Relaxed point defects in Cd4Te6Cl6O13 (P-1)

Each is one defect in a periodic cell, named by the atoms that it adds and removes. Nearby atoms may have rearranged, and its site needn't be the most stable one. Unless it was free, the lattice is the bulk crystal's, which may come from another functional.

One interstitial O atom (Cd16Cl24O53Te24, charge -2), loosely relaxed in r2SCAN+rVV10:
117
Lattice="-7.8718 -9.8497 -0.0173 -7.9127 9.8877 0.0125 -3.7975 -3.5184 -12.9636" pbc="T T T"
O -10.191 -9.418 -12.523
Cd -14.77 -1.858 -12.498
Cd -10.721 -1.918 -12.467
Cd -6.756 -1.913 -12.505
O -7.077 0.448 -12.538
O -15.016 0.503 -12.546
O -10.38 0.72 -12.51
Cd -10.71 -11.768 -12.431
O -10.672 -4.357 -12.212
O -18.56 -4.211 -12.187
O -14.667 -4.171 -12.106
O -6.868 -4.21 -12.107
Te -13.029 1.797 -11.57
O -12.104 3.509 -11.587
Te -8.745 -7.98 -11.51
Te -8.525 1.702 -11.525
Te -12.885 -7.807 -11.449
O -10.741 -7.212 -11.429
O -6.699 -7.094 -11.41
O -8.696 -1.409 -11.36
O -12.85 -1.29 -11.372
O -9.335 3.548 -11.388
O -14.77 -7.107 -11.3
O -12.704 -5.88 -11.256
O -16.671 -1.525 -11.262
O -4.837 -1.43 -11.289
O -8.77 -5.948 -11.138
Te -10.641 -5.351 -10.627
Te -10.687 4.707 -10.555
Te -14.472 -4.575 -10.286
Te -6.974 -4.613 -10.279
O -4.908 -4.065 -10.122
O -10.775 -2.152 -10.13
O -16.674 -4.096 -10.005
O -12.631 -3.798 -10
O -18.668 -2.636 -9.976
O -8.902 -3.867 -9.917
O -6.852 -2.645 -9.877
O -14.714 -2.641 -9.844
Te -4.763 -2.194 -9.588
Te -8.877 -1.958 -9.593
Te -12.649 -1.892 -9.622
Te -16.773 -2.197 -9.539
Cl -10.807 0.759 -9.294
Cl -10.736 -9.56 -9.16
Cl -14.796 0.35 -9.154
Cl -6.783 0.305 -9.142
Cl -12.727 -6.716 -7.99
Cl -12.858 3.242 -7.954
Cl -8.818 -6.711 -7.927
Cl -8.742 3.204 -7.917
Cd -10.747 -8.401 -6.953
Cl -10.775 -3.537 -6.974
Cd -10.802 1.576 -6.95
Cl -14.716 -3.533 -6.858
Cl -6.878 -3.548 -6.893
Cd -14.753 1.533 -6.941
Cd -6.856 1.505 -6.941
Cl -10.79 6.313 -6.858
Cd -12.727 -4.978 -6.03
Cd -8.836 -4.969 -5.988
Cd -4.894 -4.979 -5.988
Cl -12.753 0.124 -6.024
Cl -8.86 0.113 -6.004
Cl -4.881 0.099 -5.966
Cd -8.818 4.886 -5.965
Cl -8.785 -9.767 -5.908
Cl -6.828 -6.657 -4.96
Cl -10.805 -6.645 -5
Cl -10.849 3.231 -4.975
Cl -6.783 3.205 -4.958
Cl -12.702 -3.774 -3.79
Cl -4.906 -3.776 -3.774
Cl -8.809 -3.989 -3.666
Cl -8.83 5.772 -3.62
Te -6.957 -1.47 -3.39
Te -10.695 -1.42 -3.375
Te -14.832 -1.491 -3.333
Te -2.795 -1.497 -3.328
O -12.749 -0.864 -3.076
O -8.816 -0.981 -2.956
O -4.865 -0.897 -3.039
O -6.843 0.469 -2.962
O -14.756 0.431 -2.893
O -2.868 0.429 -2.914
O -10.777 0.507 -2.94
Te -4.884 1.055 -2.754
O -8.829 8.747 -2.845
Te -12.805 1.08 -2.743
Te -8.842 -8.198 -2.423
Te -8.834 1.662 -2.439
O -12.776 3.639 -1.824
O -4.881 3.639 -1.781
O -6.851 -2.12 -1.664
O -10.255 -7.073 -1.644
O -7.364 -7.119 -1.595
O -14.67 -2.151 -1.608
O -2.933 -2.124 -1.584
O -10.815 -2.044 -1.628
O -10.259 2.813 -1.641
O -7.36 2.792 -1.58
Te -6.498 -5.361 -1.356
Te -11.043 -5.224 -1.387
Te -10.992 4.609 -1.379
Te -6.557 4.566 -1.391
O -12.772 0.809 -0.899
O -4.915 0.813 -0.906
O -8.854 -9.118 -0.806
O -8.811 0.771 -0.814
O -12.584 -4.016 -0.47
Cd -8.843 -1.534 -0.51
Cd -4.895 -1.538 -0.459
O -9.133 5.33 -0.517
O -9.062 -4.232 -0.359
O -4.921 -3.942 -0.404
Cd -12.747 -1.549 -0.384
Cd -8.86 8.337 -0.437

One interstitial O atom (Cd16Cl24O53Te24), loosely relaxed in r2SCAN+rVV10:
117
Lattice="-7.8718 -9.8497 -0.0173 -7.9127 9.8877 0.0125 -3.7975 -3.5184 -12.9636" pbc="T T T"
O -14.997 0.437 -12.558
O -7.097 0.422 -12.552
Cd -10.774 -11.813 -12.488
O -10.405 -8.924 -12.483
Cd -6.848 -1.968 -12.518
Cd -14.744 -1.941 -12.531
Cd -10.776 -1.946 -12.472
O -10.418 0.942 -12.468
O -18.586 -4.228 -12.197
O -10.672 -4.244 -12.189
O -14.721 -4.288 -12.099
O -6.823 -4.296 -12.047
Te -12.914 -8.093 -11.616
Te -8.47 -8.144 -11.581
O -12.076 -6.364 -11.583
Te -8.484 1.728 -11.566
Te -12.938 1.771 -11.594
O -12.098 3.499 -11.567
O -16.722 -1.413 -11.356
O -6.693 -7.174 -11.318
O -14.582 -7.145 -11.326
O -9.183 -6.243 -11.335
O -8.807 -1.455 -11.335
O -12.812 -1.363 -11.35
O -4.944 -1.405 -11.329
O -9.202 3.629 -11.333
Te -10.621 -5.16 -10.574
Te -10.644 4.705 -10.566
Te -14.712 -4.569 -10.252
Te -6.817 -4.598 -10.2
O -10.807 -12.344 -10.084
O -12.786 -3.965 -10.093
O -10.826 -2.479 -10.065
O -16.771 -3.97 -10.041
O -8.88 -3.995 -9.999
O -4.89 -3.992 -10.037
O -14.79 -2.629 -9.924
O -6.896 -2.674 -9.814
Te -4.793 -2.064 -9.596
Te -16.849 -2.025 -9.608
Te -12.69 -2.044 -9.623
Te -8.958 -2.046 -9.58
Cl -10.762 -9.38 -9.312
Cl -10.773 0.494 -9.297
Cl -14.739 0.267 -9.199
Cl -6.841 0.281 -9.174
Cl -8.759 -6.776 -8.027
Cl -12.758 -6.683 -8.048
Cl -12.808 3.115 -8.046
Cl -8.803 3.182 -7.988
Cd -10.74 -8.364 -7.002
O -6.836 -4.205 -7.038
Cl -14.722 -3.602 -6.97
Cl -10.694 -3.622 -6.999
Cd -14.735 1.471 -6.963
Cd -10.792 1.513 -6.989
Cd -6.84 1.56 -6.975
Cl -10.846 6.265 -6.993
Cl -6.946 -2.554 -6.737
Cd -8.738 -5.065 -6.052
Cd -4.916 -5.045 -6.084
Cl -8.805 -9.818 -6.024
Cd -12.714 -4.996 -6.044
Cl -12.743 0.077 -6.04
Cl -8.813 0.169 -5.96
Cl -4.858 0.169 -5.985
Cd -8.852 4.877 -6.008
Cl -6.793 -6.732 -4.97
Cl -10.767 -6.647 -5.031
Cl -10.846 3.233 -5.029
Cl -6.808 3.242 -4.959
Cl -4.896 -3.811 -3.874
Cl -8.764 -3.991 -3.767
Cl -12.726 -3.784 -3.817
Cl -8.841 5.866 -3.691
Te -14.79 -1.467 -3.373
Te -10.626 -1.475 -3.393
Te -6.895 -1.482 -3.357
Te -2.74 -1.497 -3.383
O -12.687 -0.883 -3.075
O -4.794 -0.896 -3.059
O -2.812 0.447 -2.965
O -10.712 0.467 -2.962
O -8.76 -1.025 -2.925
O -6.794 0.442 -2.865
O -14.691 0.453 -2.905
O -8.781 8.827 -2.916
Te -12.764 1.06 -2.75
Te -4.868 1.048 -2.738
Te -8.932 -8.237 -2.436
Te -8.948 1.628 -2.417
O -10.376 -7.152 -1.678
O -10.394 2.723 -1.669
O -12.891 3.644 -1.699
O -4.993 3.622 -1.69
O -6.779 -2.159 -1.626
O -14.667 -2.147 -1.646
O -10.751 -2.1 -1.649
O -2.863 -2.105 -1.632
O -7.483 -7.033 -1.433
Te -11.088 -5.258 -1.441
Te -6.645 -5.3 -1.407
O -7.498 2.832 -1.415
Te -11.113 4.611 -1.425
Te -6.663 4.564 -1.392
O -12.754 0.779 -0.903
O -4.845 0.762 -0.89
O -8.908 0.729 -0.791
O -1.011 0.707 -0.795
O -9.154 -4.48 -0.541
O -12.487 -3.953 -0.456
Cd -12.729 -1.568 -0.479
Cd -8.806 -1.57 -0.506
O -9.179 5.38 -0.52
Cd -8.823 8.296 -0.492
O -4.598 -3.969 -0.45
Cd -4.831 -1.58 -0.449

One interstitial O atom (Cd16Cl24O53Te24, charge +2), loosely relaxed in r2SCAN+rVV10:
117
Lattice="-7.8718 -9.8497 -0.0173 -7.9127 9.8877 0.0125 -3.7975 -3.5184 -12.9636" pbc="T T T"
O -15.127 0.445 -12.623
Cd -10.772 -11.864 -12.479
Cd -14.742 -2.016 -12.542
Cd -10.74 -2.038 -12.52
Cd -6.843 -1.948 -12.484
O -6.995 0.498 -12.457
O -10.631 1.097 -12.467
O -10.015 -8.867 -12.341
O -10.637 -4.372 -12.184
O -18.542 -4.245 -12.177
O -14.76 -4.322 -12.052
O -6.865 -4.329 -12.091
Te -8.302 -8.017 -11.807
Te -12.706 1.699 -11.7
O -12.052 3.479 -11.629
Te -12.992 -8.142 -11.535
O -12.102 -6.396 -11.487
Te -8.494 1.795 -11.482
O -16.721 -1.576 -11.39
O -12.842 -1.359 -11.372
O -8.818 -1.425 -11.361
O -4.909 -1.387 -11.308
O -14.529 2.648 -11.346
O -14.614 -7.123 -11.216
O -9.146 -6.423 -11.216
O -9.182 3.646 -11.233
Te -10.698 -5.226 -10.543
Te -10.662 4.733 -10.519
Te -14.716 -4.588 -10.206
Te -6.844 -4.609 -10.243
O -8.381 -8.989 -10.058
O -12.741 -3.993 -10.125
O -4.914 -3.999 -10.114
O -10.818 -2.481 -10.138
O -10.814 -12.422 -10.036
O -8.881 -4.014 -10.031
O -16.77 -4.01 -9.919
O -6.909 -2.661 -9.918
O -14.764 -2.646 -9.893
Te -12.653 -2.07 -9.661
Te -16.873 -2.067 -9.611
Te -8.939 -2.067 -9.618
Te -4.809 -2.077 -9.581
Cl -10.859 0.54 -9.304
Cl -14.817 0.584 -9.31
Cl -11.022 -9.475 -9.209
Cl -6.903 0.265 -9.161
Cl -12.822 -6.68 -7.988
Cl -8.808 -6.675 -7.876
Cl -12.886 3.204 -7.93
Cl -8.843 3.15 -7.943
Cd -10.846 -8.315 -6.965
Cl -10.835 -3.541 -6.992
Cd -10.859 1.544 -6.962
Cl -10.787 6.318 -6.961
Cl -14.745 -3.568 -6.938
Cl -6.886 -3.564 -6.925
Cd -6.931 1.51 -6.925
Cd -14.841 1.742 -6.671
Cl -12.933 0.1 -6.226
Cl -8.838 -9.762 -6.121
Cd -12.786 -4.979 -5.987
Cd -8.884 -4.89 -5.959
Cd -4.865 -4.926 -6.003
Cl -8.934 0.102 -5.997
Cd -8.847 4.886 -5.984
Cl -4.946 0.168 -5.935
Cl -10.809 -6.607 -4.978
Cl -10.839 3.251 -4.969
Cl -6.883 3.242 -4.919
Cl -6.799 -6.497 -4.765
Cl -4.795 -3.715 -3.78
Cl -12.734 -3.797 -3.735
Cl -8.85 5.991 -3.692
Cl -8.805 -3.964 -3.61
Te -10.603 -1.503 -3.393
Te -6.864 -1.466 -3.388
Te -14.765 -1.406 -3.417
Te -2.695 -1.435 -3.428
O -12.664 -0.86 -3.153
O -8.734 -1.003 -2.954
O -4.769 -0.839 -3.047
O -14.648 0.517 -2.956
O -2.804 0.537 -2.961
O -8.753 9 -3.011
O -10.679 0.448 -2.948
O -6.795 0.462 -2.898
Te -12.731 1.073 -2.778
Te -4.892 1.101 -2.737
Te -8.981 -8.241 -2.415
Te -8.928 1.541 -2.43
O -12.864 3.673 -1.8
O -14.675 -2.073 -1.679
O -6.751 -2.137 -1.657
O -2.772 -2.025 -1.676
O -10.385 -7.128 -1.611
O -10.743 -2.083 -1.633
O -10.362 2.684 -1.612
Te -11.035 4.556 -1.554
O -4.985 3.636 -1.514
Te -11.077 -5.238 -1.377
O -7.462 2.811 -1.413
Te -6.691 4.556 -1.419
O -7.45 -6.934 -1.253
Te -6.56 -5.278 -1.349
O -12.734 0.768 -0.937
O -4.878 0.802 -0.887
O -8.859 0.669 -0.787
O -1.013 0.721 -0.771
O -4.484 -3.832 -0.62
O -9.192 5.301 -0.603
O -9.093 -4.437 -0.451
Cd -8.766 -1.666 -0.526
Cd -12.739 -1.562 -0.472
Cd -4.8 -1.511 -0.532
Cd -8.786 8.326 -0.515
O -12.502 -3.936 -0.376

One interstitial O atom (Cd16Cl24O53Te24, charge -1, atomic moments summing to 0.9 μB), loosely relaxed in r2SCAN+rVV10:
117
Lattice="-7.8718 -9.8497 -0.0173 -7.9127 9.8877 0.0125 -3.7975 -3.5184 -12.9636" pbc="T T T"
O -7.065 0.444 -12.579
O -10.412 -8.947 -12.501
Cd -10.785 -1.954 -12.467
Cd -6.828 -1.936 -12.513
O -15.085 0.404 -12.541
O -10.435 0.983 -12.453
Cd -10.734 -11.76 -12.444
Cd -14.8 -1.906 -12.415
O -10.666 -4.26 -12.206
O -18.571 -4.169 -12.187
O -14.719 -4.258 -12.134
O -6.829 -4.286 -12.068
Te -12.967 -8.111 -11.687
O -12.099 -6.362 -11.674
Te -8.496 -8.164 -11.556
Te -8.511 1.767 -11.566
O -12.135 3.532 -11.564
Te -12.925 1.818 -11.544
O -14.598 -7.112 -11.37
O -9.188 -6.243 -11.356
O -8.797 -1.437 -11.367
O -9.212 3.635 -11.352
O -6.724 -7.196 -11.289
O -4.85 -1.388 -11.274
O -12.816 -1.331 -11.348
O -16.81 -1.261 -11.162
Te -10.691 -5.23 -10.617
Te -10.543 4.837 -10.514
Te -14.727 -4.543 -10.279
Te -6.851 -4.581 -10.221
O -12.743 -3.977 -10.158
O -16.735 -3.979 -10.122
O -10.815 -2.43 -10.104
O -8.87 -3.977 -9.999
O -4.912 -4 -10.019
O -10.801 -12.489 -9.944
O -14.725 -2.621 -9.949
O -6.878 -2.628 -9.898
Te -12.712 -2.068 -9.636
Te -4.819 -2.102 -9.553
Te -8.973 -2.035 -9.611
Cl -11.041 -8.292 -9.502
Te -16.974 -1.867 -9.404
Cl -10.72 0.529 -9.277
Cl -6.802 0.321 -9.197
Cl -14.69 0.253 -9.108
O -10.005 -10.295 -8.597
Cl -13.076 -6.439 -7.995
Cl -12.707 3.159 -7.972
Cl -8.536 -6.77 -7.925
Cl -8.806 3.22 -7.95
Cd -10.455 -8.627 -7.042
Cl -10.717 -3.574 -6.998
Cd -10.673 1.526 -6.965
Cd -6.758 1.579 -6.97
Cl -6.793 -3.641 -6.932
Cd -14.552 1.502 -6.899
Cl -10.767 6.287 -6.871
Cl -14.762 -3.42 -6.848
Cl -4.744 0.13 -6.127
Cd -8.8 -5.051 -6.029
Cd -4.811 -5.045 -5.975
Cd -12.749 -4.917 -6.019
Cl -12.594 0.077 -5.975
Cl -8.7 0.131 -5.994
Cd -8.766 4.89 -5.948
Cl -8.541 -9.775 -5.775
Cl -10.77 -6.731 -5.187
Cl -10.768 3.206 -4.951
Cl -6.697 -6.675 -4.894
Cl -6.838 3.236 -4.88
Cl -12.722 -3.763 -3.792
Cl -4.828 -3.776 -3.776
Cl -8.818 -4.029 -3.736
Cl -8.839 5.878 -3.619
Te -6.887 -1.455 -3.4
Te -2.73 -1.499 -3.356
Te -10.636 -1.449 -3.393
Te -14.796 -1.453 -3.3
O -4.783 -0.874 -3.135
O -8.756 -1.031 -2.965
O -12.691 -0.858 -3.008
O -2.803 0.451 -2.966
O -10.71 0.477 -2.913
O -6.781 0.461 -2.931
O -14.692 0.466 -2.807
Te -4.847 1.059 -2.761
O -8.78 8.817 -2.805
Te -12.761 1.091 -2.689
Te -8.92 -8.219 -2.419
Te -8.946 1.664 -2.387
O -10.388 -7.125 -1.733
O -10.744 -2.102 -1.66
O -6.763 -2.136 -1.676
O -12.902 3.636 -1.729
O -5.009 3.621 -1.672
O -14.652 -2.153 -1.585
O -2.901 -2.089 -1.606
O -10.395 2.711 -1.606
Te -11.089 -5.235 -1.475
O -7.498 -7.017 -1.429
Te -6.633 -5.291 -1.424
O -7.508 2.853 -1.394
Te -11.111 4.611 -1.387
Te -6.661 4.583 -1.379
O -4.84 0.758 -0.92
O -8.855 0.725 -0.792
O -12.759 0.836 -0.836
O -1.049 0.759 -0.755
O -9.181 -4.454 -0.623
O -12.502 -3.952 -0.47
Cd -12.716 -1.55 -0.461
Cd -8.804 -1.548 -0.544
O -9.233 5.34 -0.477
O -4.619 -3.99 -0.441
Cd -4.859 -1.58 -0.444
Cd -8.844 8.345 -0.42

One interstitial O atom (Cd16Cl24O53Te24, charge +1, atomic moments summing to 0.9 μB), relaxed in r2SCAN+rVV10:
117
Lattice="-7.8718 -9.8497 -0.0173 -7.9127 9.8877 0.0125 -3.7975 -3.5184 -12.9636" pbc="T T T"
O -14.993 0.446 -12.564
O -7.094 0.42 -12.56
Cd -10.772 -11.827 -12.494
O -10.406 -8.929 -12.483
Cd -6.842 -1.958 -12.539
Cd -14.744 -1.945 -12.54
Cd -10.765 -1.949 -12.487
O -10.41 0.933 -12.483
O -18.57 -4.241 -12.212
O -10.677 -4.249 -12.196
O -14.705 -4.302 -12.112
O -6.848 -4.264 -12.049
Te -12.914 -8.1 -11.608
Te -8.476 -8.142 -11.577
O -12.078 -6.369 -11.584
Te -8.486 1.72 -11.566
Te -12.946 1.771 -11.609
O -12.099 3.498 -11.58
O -16.724 -1.417 -11.371
O -12.806 -1.367 -11.374
O -14.583 -7.158 -11.315
O -6.697 -7.162 -11.332
O -9.182 -6.243 -11.333
O -8.778 -1.471 -11.335
O -4.959 -1.417 -11.32
O -9.201 3.616 -11.336
Te -10.632 -5.165 -10.579
Te -10.643 4.696 -10.576
Te -14.706 -4.576 -10.262
Te -6.824 -4.605 -10.217
O -10.801 -12.364 -10.094
O -16.761 -3.977 -10.054
O -12.781 -3.963 -10.1
O -4.896 -4 -10.071
O -10.826 -2.474 -10.079
O -8.881 -4.001 -10.003
O -14.785 -2.629 -9.952
O -6.897 -2.709 -9.701
Te -8.968 -2.054 -9.585
Te -4.777 -2.079 -9.594
Te -16.839 -2.031 -9.624
Te -12.694 -2.038 -9.642
Cl -10.752 -9.39 -9.322
Cl -10.774 0.502 -9.309
Cl -14.735 0.277 -9.216
Cl -6.849 0.253 -9.153
Cl -12.748 -6.683 -8.049
Cl -8.747 -6.738 -7.99
Cl -12.83 3.171 -8.026
Cl -8.808 3.181 -7.982
Cd -10.749 -8.383 -7.02
Cl -14.73 -3.573 -6.99
Cl -10.679 -3.624 -6.992
Cd -14.728 1.461 -6.975
Cd -10.775 1.51 -7.009
Cd -6.822 1.584 -6.991
Cl -10.865 6.277 -6.978
O -6.88 -4.046 -6.719
Cl -7.119 -2.463 -6.546
Cd -12.737 -4.974 -6.058
Cl -8.805 -9.798 -6.024
Cd -4.826 -5.111 -6.003
Cl -12.723 0.097 -6.046
Cl -8.781 0.172 -5.985
Cl -4.865 0.16 -5.997
Cd -8.837 4.894 -6.018
Cd -8.865 -5.164 -5.944
Cl -10.832 -6.699 -5.009
Cl -6.787 -6.702 -4.983
Cl -10.796 3.196 -5.01
Cl -6.815 3.254 -4.977
Cl -4.931 -3.783 -3.854
Cl -12.713 -3.773 -3.825
Cl -8.767 -4.01 -3.722
Cl -8.857 5.883 -3.703
Te -14.775 -1.462 -3.397
Te -10.633 -1.482 -3.417
Te -2.717 -1.507 -3.39
Te -6.875 -1.462 -3.335
O -12.679 -0.881 -3.095
O -4.813 -0.9 -3.085
O -8.747 -1.042 -2.972
O -2.826 0.433 -2.959
O -10.699 0.459 -2.98
O -14.678 0.458 -2.92
O -6.798 0.454 -2.907
O -8.773 8.838 -2.935
Te -12.749 1.062 -2.756
Te -4.856 1.055 -2.755
Te -8.921 -8.24 -2.43
Te -8.946 1.645 -2.431
O -10.37 -7.161 -1.68
O -14.656 -2.146 -1.671
O -10.744 -2.095 -1.668
O -10.393 2.721 -1.668
O -12.894 3.642 -1.702
O -4.985 3.617 -1.702
O -6.771 -2.15 -1.614
O -2.858 -2.102 -1.635
O -7.486 -7.038 -1.434
Te -11.078 -5.254 -1.449
Te -6.648 -5.303 -1.406
O -7.494 2.83 -1.429
Te -11.113 4.614 -1.434
Te -6.652 4.56 -1.408
O -12.742 0.769 -0.913
O -4.857 0.76 -0.909
O -8.893 0.718 -0.822
O -1.001 0.695 -0.796
O -9.159 -4.483 -0.535
O -12.474 -3.958 -0.458
O -4.604 -3.973 -0.453
Cd -12.727 -1.575 -0.484
Cd -8.831 -1.567 -0.496
O -9.189 5.388 -0.536
Cd -8.796 8.281 -0.515
Cd -4.822 -1.579 -0.44
